Relaxed structures from a DFT study of an O vacancy near the interface of nitrided SiO2 on Si(001)

They can include metastable forms and reference structures, such as a clean host or a free molecule. Learned potentials proposed many of the starting structures, and made any amorphous part.

A reaction's end (H7N9O78Si169), relaxed in HSE06:
263
Lattice="12.1738 0 0 0 12.1738 0 0.1774 0.0424 29.7856" pbc="T T T"
O 0.733 5.742 0.165
O 4.887 9.832 0.184
O 7.222 2.582 0.347
Si 10.71 11.73 0.34
Si 1.627 0.288 0.382
Si 8.767 3.045 0.587
Si 4.021 5.367 0.584
Si 10.775 7.877 0.62
Si 6.377 10.367 0.621
Si 5.787 1.906 0.693
O 1.285 3.388 0.666
Si 8.503 6.984 0.746
Si 3.435 9.268 0.719
Si 0.067 6.325 1.584
Si 9.794 1.25 1.754
Si 1.41 2.193 1.774
Si 10.938 9.877 1.819
Si 4.851 3.65 1.925
Si 8.606 4.957 1.912
Si 3.749 7.283 1.888
Si 7.35 8.633 1.908
Si 6.1 0.024 2.024
Si 2.421 10.917 1.966
Si 11.639 1.826 3.123
Si 10.553 5.429 3.11
Si 1.833 6.746 3.138
Si 8.026 0.6 3.232
Si 6.731 4.308 3.215
Si 5.555 7.906 3.246
Si 3.075 2.955 3.271
Si 9.162 9.274 3.253
Si 0.593 10.292 3.251
Si 4.232 11.625 3.31
Si 12.199 0.007 4.545
Si 7.367 2.454 4.545
Si 11.042 3.632 4.538
Si 2.416 4.869 4.495
Si 9.844 7.313 4.454
Si 6.131 6.089 4.605
Si 1.236 8.493 4.595
Si 4.887 9.741 4.574
Si 3.686 1.224 4.702
Si 8.566 11.008 4.672
Si 9.191 3.057 5.903
Si 0.648 4.26 5.923
Si 4.253 5.471 5.885
Si 8.009 6.697 5.868
Si 11.586 7.901 5.926
Si 3.073 9.116 5.93
Si 6.708 10.356 5.945
Si 1.822 0.6 5.967
Si 5.559 1.837 5.957
Si 10.414 11.591 5.973
Si 7.347 8.499 7.25
Si 9.778 1.244 7.299
Si 1.238 2.448 7.301
Si 4.891 3.668 7.275
Si 8.574 4.884 7.266
Si 12.197 6.081 7.282
Si 3.666 7.28 7.277
Si 10.999 9.729 7.294
Si 2.457 10.933 7.292
Si 6.119 12.169 7.311
Si 7.95 0.601 8.649
Si 3.071 3.047 8.648
Si 6.72 4.289 8.621
Si 10.381 5.489 8.646
Si 1.847 6.683 8.649
Si 5.508 7.887 8.615
Si 9.153 9.107 8.623
Si 4.283 11.549 8.648
Si 11.593 1.844 8.663
Si 0.653 10.311 8.659
Si 3.662 1.205 9.984
Si 7.317 2.446 9.968
Si 10.995 3.68 10.005
Si 2.477 4.877 10.024
Si 6.107 6.095 10.016
Si 9.755 7.301 10.017
Si 1.236 8.485 10.035
Si 4.872 9.697 9.993
Si 8.529 10.913 9.977
Si 12.21 12.157 9.976
Si 5.48 1.838 11.32
Si 9.146 3.071 11.31
Si 6.697 10.304 11.34
Si 10.38 11.495 11.286
Si 1.855 0.575 11.353
Si 0.651 4.259 11.373
Si 4.288 5.516 11.411
Si 7.925 6.696 11.383
Si 11.575 7.893 11.394
Si 3.057 9.085 11.399
Si 9.769 1.18 12.532
Si 6.037 12.149 12.629
Si 1.284 2.413 12.693
Si 4.916 3.661 12.714
Si 8.52 4.854 12.728
Si 10.964 9.731 12.743
Si 2.395 10.908 12.736
Si 12.193 6.064 12.751
Si 3.673 7.317 12.848
Si 7.303 8.508 12.759
Si 7.923 0.626 13.824
Si 11.589 1.687 13.901
Si 4.231 11.527 14.038
Si 3.105 3.063 14.07
Si 6.717 4.237 14.127
Si 10.362 5.398 14.074
Si 9.138 9.133 14.095
Si 1.789 6.693 14.176
Si 5.528 7.935 14.221
Si 0.584 10.306 14.167
Si 7.353 2.32 15.332
Si 10.918 3.426 15.253
Si 8.505 11.099 15.271
Si 3.703 1.202 15.37
Si 9.777 7.248 15.393
Si 2.386 4.817 15.488
Si 12.151 12.176 15.469
Si 6.091 6.008 15.553
Si 1.171 8.508 15.6
Si 4.936 9.858 15.556
Si 5.706 1.252 16.596
Si 9.323 2.364 16.6
Si 0.608 3.714 16.589
Si 10.092 12.156 16.639
Si 1.805 0.875 16.703
Si 7.9 6.959 16.727
Si 6.606 11.216 16.661
Si 4.083 5.782 16.833
Si 3.174 8.878 16.831
Si 11.382 8.061 16.897
H 10.783 9.426 16.942
O 7.245 8.488 16.999
O 3.679 7.344 17.067
O 1.254 2.331 17.234
H 12.096 4.423 17.676
H 5.559 1.816 17.964
O 9.073 3.214 18.03
O 2.301 12.137 17.974
N 9.972 11.36 18.207
H 1.457 5.434 18.315
N 7.207 10.829 18.315
O 4.146 5.178 18.353
O 0.42 10.458 18.391
Si 7.068 9.129 18.495
N 3.014 9.495 18.468
Si 1.953 10.801 18.825
Si 8.45 6.72 19.01
O 5.596 8.798 19.026
Si 8.489 11.699 19.056
O 8.233 1.13 19.242
Si 11.193 10.607 19.191
Si 11.219 7.525 19.283
O 8.168 8.314 19.38
Si 8.457 2.728 19.452
O 7.207 5.883 19.586
Si 4.114 8.799 19.633
Si 1.048 5.455 19.716
N 9.996 6.246 19.65
O 6.997 3.328 19.87
Si 3.878 5.648 19.894
O 0.435 6.955 19.928
O 3.817 7.258 20.022
O 11.998 4.453 20.126
N 10.932 9.076 20.051
O 1.982 11.076 20.416
O 11.341 11.742 20.358
O 2.442 5.141 20.483
Si 6.647 4.752 20.574
Si 10.476 4.828 20.626
O 8.764 11.196 20.576
N 9.488 3.335 20.731
O 5.059 4.951 20.745
O 4.082 9.704 20.979
Si 10.089 11.718 21.386
Si 2.93 10.629 21.647
Si 10.729 9.073 21.787
O 9.845 0.946 22.04
O 7.436 4.997 21.97
O 10.63 5.338 22.177
Si 9.342 2.447 22.262
O 9.439 8.229 22.263
O 3.478 11.988 22.32
O 10.467 10.555 22.411
O 12.041 8.549 22.576
O 2.181 9.744 22.759
O 7.878 2.27 22.987
O 5.863 0.554 23.064
O 10.404 3.037 23.306
Si 7.101 5.652 23.409
Si 11.051 4.497 23.499
O 5.506 5.518 23.479
Si 4.337 0.346 23.566
O 0.48 4.413 23.611
O 7.472 7.22 23.565
Si 0.953 9.156 23.608
Si 8.757 8.201 23.74
Si 7.017 1.269 23.954
O 2.945 5.257 24.014
O 3.876 1.785 24.182
O 8.38 9.679 24.315
O 7.949 0.112 24.543
O 7.832 4.789 24.564
Si 4.421 5.441 24.642
O 1.401 7.947 24.579
O 0.387 10.324 24.558
Si 1.62 4.653 24.717
H 9.692 7.59 24.679
O 4.222 11.408 24.738
O 10.41 5.065 24.865
O 10.294 11.45 25.103
O 6.22 1.991 25.21
Si 8.733 11.027 25.156
Si 4.663 2.478 25.448
O 4.696 4.098 25.505
O 4.575 6.807 25.489
O 1.926 3.321 25.568
Si 9.038 4.665 25.639
Si 11.673 10.931 25.747
O 1.122 5.679 25.835
Si 0.901 7.246 25.947
O 5.401 9.404 25.91
Si 4.395 10.665 26.145
O 9.126 3.181 26.274
O 11.51 7.431 26.257
Si 5.3 7.874 26.468
O 0.349 12.067 26.506
O 3.014 10.009 26.7
O 8.351 10.813 26.711
O 8.784 5.691 26.838
O 6.77 7.364 26.824
N 3.812 2.068 26.916
O 11.293 9.875 26.901
Si 2.32 2.944 27.091
O 1.716 7.803 27.21
O 9.233 8.225 27.282
Si 10.833 8.41 27.342
O 4.859 11.761 27.259
O 10.828 1.528 27.517
Si 8.184 7.02 27.498
Si 9.425 2.299 27.608
O 1.19 2.014 27.73
Si 2.893 8.746 27.717
Si 12.262 0.858 27.779
H 7.295 1.388 27.81
O 4.313 7.954 27.75
N 8.257 1.084 27.863
Si 4.225 0.859 28.063
O 2.342 4.242 28.083
Si 8.454 11.582 28.132
O 11.353 8.104 28.826
O 9.538 3.331 28.869
O 9.879 11.352 28.895
O 2.965 0.434 28.993
O 5.362 1.477 29.031
O 7.976 6.772 29.066
O 7.321 10.887 29.055
H 5.098 5.609 29.204
O 2.592 9.19 29.226
N 0.226 0.118 29.359
Si 2.082 4.682 29.638

A reaction's end (H5N9O78Si169), relaxed in HSE06:
261
Lattice="12.1738 0 0 0 12.1738 0 0.1774 0.0424 29.7856" pbc="T T T"
O 0.742 5.751 0.17
O 4.876 9.847 0.189
O 7.22 2.588 0.335
Si 10.702 11.736 0.343
Si 1.615 0.296 0.382
Si 8.766 3.051 0.57
Si 4.024 5.38 0.588
Si 10.774 7.885 0.629
Si 6.371 10.376 0.622
Si 5.786 1.913 0.686
O 1.29 3.397 0.668
Si 8.506 6.983 0.748
Si 3.428 9.278 0.731
Si 0.076 6.34 1.588
Si 9.796 1.267 1.753
Si 1.411 2.204 1.779
Si 10.94 9.889 1.827
Si 4.859 3.664 1.927
Si 8.616 4.96 1.914
Si 3.756 7.296 1.9
Si 7.352 8.643 1.904
Si 6.105 0.039 2.025
Si 2.421 10.935 1.973
Si 11.64 1.85 3.127
Si 10.56 5.449 3.116
Si 1.839 6.767 3.149
Si 8.028 0.625 3.236
Si 6.739 4.33 3.223
Si 3.081 2.975 3.274
Si 5.562 7.928 3.257
Si 9.16 9.293 3.256
Si 0.595 10.313 3.262
Si 4.236 11.648 3.316
Si 11.056 3.659 4.547
Si 2.431 4.893 4.505
Si 9.853 7.34 4.462
Si 0.031 0.035 4.551
Si 7.378 2.482 4.555
Si 6.149 6.118 4.62
Si 1.248 8.519 4.607
Si 4.897 9.768 4.585
Si 3.699 1.251 4.71
Si 8.573 11.034 4.677
Si 9.204 3.095 5.911
Si 0.662 4.292 5.932
Si 4.269 5.502 5.899
Si 8.024 6.739 5.89
Si 11.595 7.935 5.938
Si 3.084 9.147 5.946
Si 1.831 0.633 5.972
Si 5.571 1.871 5.969
Si 6.717 10.393 5.96
Si 10.422 11.625 5.979
Si 6.133 0.036 7.329
Si 9.797 1.285 7.306
Si 1.258 2.483 7.309
Si 4.913 3.704 7.294
Si 8.597 4.924 7.283
Si 12.216 6.117 7.294
Si 3.688 7.314 7.295
Si 7.371 8.551 7.278
Si 11.013 9.769 7.308
Si 2.464 10.971 7.303
Si 6.746 4.33 8.641
Si 5.532 7.929 8.638
Si 7.973 0.653 8.659
Si 11.614 1.888 8.671
Si 3.087 3.089 8.662
Si 10.405 5.534 8.666
Si 1.864 6.725 8.666
Si 9.178 9.175 8.661
Si 0.662 10.357 8.678
Si 4.287 11.598 8.658
Si 12.23 0.039 9.997
Si 3.673 1.253 10.006
Si 7.352 2.49 9.99
Si 11.027 3.722 10.021
Si 2.497 4.919 10.041
Si 6.144 6.136 10.042
Si 9.783 7.355 10.036
Si 4.886 9.751 9.998
Si 8.575 11.003 10.019
Si 1.251 8.532 10.051
Si 5.503 1.884 11.325
Si 9.19 3.112 11.335
Si 6.715 10.379 11.328
Si 1.861 0.636 11.385
Si 0.674 4.309 11.4
Si 4.314 5.561 11.422
Si 7.971 6.736 11.413
Si 11.593 7.954 11.424
Si 3.072 9.145 11.409
Si 10.422 11.61 11.36
Si 6.068 0.034 12.644
Si 9.846 1.302 12.66
Si 1.302 2.474 12.745
Si 4.945 3.702 12.718
Si 7.323 8.587 12.726
Si 8.591 4.883 12.758
Si 12.206 6.113 12.775
Si 3.691 7.372 12.843
Si 10.994 9.81 12.769
Si 2.417 10.969 12.756
Si 7.952 0.68 13.854
Si 11.653 1.879 14.1
Si 3.144 3.1 14.087
Si 6.766 4.258 14.104
Si 9.136 9.218 14.074
Si 4.257 11.591 14.052
Si 10.415 5.428 14.155
Si 1.806 6.751 14.174
Si 5.559 8.012 14.179
Si 0.608 10.398 14.201
Si 9.745 7.324 15.336
Si 8.521 11.152 15.304
Si 3.744 1.252 15.412
Si 7.405 2.371 15.359
Si 6.165 6.076 15.445
Si 2.451 4.88 15.467
Si 4.95 9.904 15.547
Si 12.192 0.091 15.553
Si 11.079 3.629 15.593
Si 1.167 8.561 15.593
Si 5.761 1.284 16.629
Si 9.361 2.421 16.673
Si 4.193 5.855 16.68
Si 7.907 6.983 16.705
Si 6.617 11.22 16.695
Si 10.112 12.184 16.695
Si 1.862 0.949 16.79
Si 11.323 8.145 16.813
Si 3.181 8.91 16.803
H 10.756 9.52 16.871
Si 0.871 3.947 16.977
O 3.718 7.383 17.004
O 7.209 8.483 17.013
O 1.404 2.418 17.373
H 5.594 1.843 17.996
O 2.329 12.149 18.028
O 8.975 3.201 18.103
O 4.345 5.198 18.166
N 9.964 11.324 18.234
N 3.011 9.486 18.45
O 0.427 10.455 18.369
N 7.18 10.783 18.352
Si 7.021 9.081 18.522
Si 1.957 10.789 18.829
Si 8.394 6.657 18.993
Si 11.175 7.414 19.112
O 5.558 8.71 19.058
Si 8.475 11.638 19.087
Si 0.835 5.029 19.162
Si 11.204 10.53 19.182
O 8.186 1.062 19.28
O 0.427 6.618 19.282
O 8.12 8.246 19.398
Si 8.352 2.664 19.5
O 7.151 5.791 19.528
N 9.947 6.169 19.602
Si 4.052 8.706 19.612
Si 3.802 5.562 19.653
O 2.322 4.901 19.824
O 6.882 3.247 19.898
O 3.671 7.157 19.918
O 11.851 4.243 20.006
N 11.008 8.94 20.011
O 1.967 11.014 20.427
O 11.35 11.643 20.371
Si 6.518 4.702 20.53
Si 10.4 4.732 20.582
O 4.915 4.899 20.637
O 8.769 11.113 20.596
N 9.391 3.264 20.764
O 4.02 9.569 20.988
Si 10.099 11.628 21.401
Si 2.913 10.55 21.652
Si 10.76 8.959 21.754
O 7.299 4.969 21.927
O 9.846 0.859 22.057
O 10.634 5.263 22.114
O 9.455 8.143 22.24
Si 9.325 2.362 22.276
O 3.488 11.908 22.308
O 10.495 10.441 22.392
O 12.066 8.443 22.564
O 2.161 9.703 22.788
O 7.87 2.199 23.012
O 5.845 0.499 23.069
O 10.404 2.976 23.292
Si 7.036 5.637 23.373
Si 11.028 4.449 23.461
O 5.439 5.554 23.468
O 7.455 7.192 23.524
Si 4.316 0.291 23.563
O 0.453 4.384 23.614
Si 0.936 9.093 23.62
Si 8.757 8.149 23.714
Si 6.992 1.209 23.968
O 2.898 5.26 24.032
O 3.852 1.735 24.168
O 8.393 9.628 24.301
O 7.774 4.762 24.521
O 7.91 0.046 24.559
Si 4.38 5.429 24.648
O 1.398 7.903 24.607
O 0.346 10.259 24.558
Si 1.581 4.634 24.729
H 9.673 7.529 24.664
O 4.19 11.369 24.748
O 10.353 5.042 24.802
O 10.278 11.426 25.085
O 6.192 1.944 25.212
Si 8.724 10.975 25.156
Si 4.636 2.442 25.43
O 4.677 4.062 25.463
O 4.543 6.767 25.537
O 1.913 3.301 25.567
Si 8.989 4.646 25.593
Si 11.652 10.905 25.741
O 1.068 5.64 25.859
O 5.371 9.374 25.928
Si 0.881 7.213 25.975
O 9.095 3.168 26.247
Si 4.366 10.637 26.161
O 11.491 7.422 26.268
Si 5.273 7.848 26.497
O 0.33 12.047 26.493
O 2.986 9.984 26.72
O 8.358 10.772 26.716
O 8.747 5.677 26.791
N 3.796 2.05 26.909
O 6.744 7.348 26.853
O 11.262 9.869 26.909
Si 2.309 2.93 27.092
O 1.701 7.765 27.238
O 9.214 8.203 27.283
Si 10.811 8.402 27.35
O 4.837 11.742 27.265
O 10.815 1.521 27.492
Si 8.17 6.994 27.495
Si 9.408 2.29 27.582
O 1.174 2.002 27.722
Si 2.868 8.725 27.742
Si 12.246 0.846 27.765
N 8.246 1.068 27.835
H 7.283 1.366 27.762
O 4.291 7.939 27.784
Si 4.215 0.849 28.064
O 2.34 4.229 28.084
Si 8.447 11.57 28.125
O 9.525 3.323 28.844
O 11.34 8.107 28.832
O 9.867 11.358 28.903
O 2.953 0.436 28.994
O 5.35 1.477 29.029
O 7.308 10.888 29.05
O 7.997 6.731 29.066
H 5.105 5.628 29.212
O 2.572 9.183 29.249
N 0.215 0.119 29.353
Si 2.087 4.688 29.637
